Relaxed structures: P63/mmc Re(0001) on R-3m Ba3As2O8(0001)

4 cells of Re(0001) on 1 of Ba3As2O8(0001), with [1-210] along [1-210]; the film is strained by +4.5% and +4.5% in the plane and −2.9% along its normal. The learned potential PET-MAD placed the film on the substrate, for up to three pairs of terminations. DFT then relaxed up to 6 Å on each side of the interface, with the rest of the substrate held and the rest of the film rigid, and the same atoms of each slab alone.

The interface (As6Ba9O24Re24), relaxed in r2SCAN+rVV10:
63
Lattice="5.7519 0 0 -2.8759 4.9813 0 0 0 46.08" pbc="T T F"
Ba -2.872 4.979 6.946
O 2.861 0.076 7.374
O 4.256 2.444 7.381
O 1.511 2.469 7.384
As 2.876 1.66 7.974
O 2.876 4.978 9.403
Ba 0.002 3.325 9.461
O 2.876 1.651 9.67
As 0 0 11.096
O 0 1.603 11.652
O -1.488 4.18 11.652
O 1.488 4.18 11.652
Ba 2.876 1.66 12.22
Ba 0 3.321 13.867
O 1.388 0.801 14.435
O 4.364 0.801 14.435
O 2.876 3.378 14.435
As 0 0 15.015
O 0 3.321 16.445
Ba 2.876 1.66 16.577
O 0 0 16.709
As 0 3.321 18.14
O -1.388 2.519 18.72
O 1.388 2.519 18.72
O 0 4.924 18.72
Ba 0 0 19.288
Ba 2.876 1.66 20.934
O -1.376 4.112 21.342
O 0.017 1.701 21.515
O 1.411 4.113 21.5
As -0.011 3.33 21.975
O -0.2 3.459 23.634
O 2.672 1.794 23.688
Ba -2.709 4.872 23.733
As 2.933 1.625 25.366
O 4.362 0.798 25.729
O 1.604 0.782 26.018
Ba 0.115 3.249 26.04
O 2.996 3.192 26.032
Re 1.577 0.748 28.49
Re 4.466 0.735 28.523
Re 3.011 3.231 28.488
Re 0.136 3.234 28.668
Re -1.34 2.393 30.579
Re 1.612 2.383 30.575
Re -2.734 4.891 30.553
Re 0.128 4.934 30.579
Re 1.576 0.736 32.839
Re 4.463 0.736 32.832
Re 0.143 3.23 32.83
Re 3.019 3.236 32.839
Re -1.299 2.402 34.916
Re 1.577 2.402 34.916
Re -2.737 4.893 34.916
Re 0.139 4.893 34.916
Re 1.577 0.743 37.13
Re 4.453 0.743 37.13
Re 0.139 3.234 37.13
Re 3.015 3.234 37.13
Re -1.301 2.404 39.139
Re 1.575 2.404 39.139
Re -2.739 4.894 39.139
Re 0.137 4.894 39.139

The strained slab of P63/mmc Re(0001) alone (Re24), relaxed in r2SCAN+rVV10:
24
Lattice="5.7519 0 0 -2.8759 4.9813 0 0 0 24" pbc="T T F"
Re 1.564 0.747 6.702
Re 4.44 0.747 6.702
Re 0.126 3.238 6.702
Re 3.002 3.238 6.702
Re -1.313 2.409 8.715
Re 1.563 2.409 8.715
Re -2.751 4.899 8.715
Re 0.125 4.899 8.715
Re 1.57 0.743 10.981
Re 4.446 0.743 10.981
Re 0.132 3.234 10.981
Re 3.007 3.234 10.981
Re -1.308 2.405 13.057
Re 1.568 2.405 13.057
Re -2.746 4.896 13.057
Re 0.13 4.896 13.057
Re 1.568 0.747 15.271
Re 4.444 0.747 15.271
Re 0.13 3.237 15.271
Re 3.006 3.237 15.271
Re -1.31 2.407 17.28
Re 1.566 2.407 17.28
Re -2.748 4.897 17.28
Re 0.128 4.897 17.28
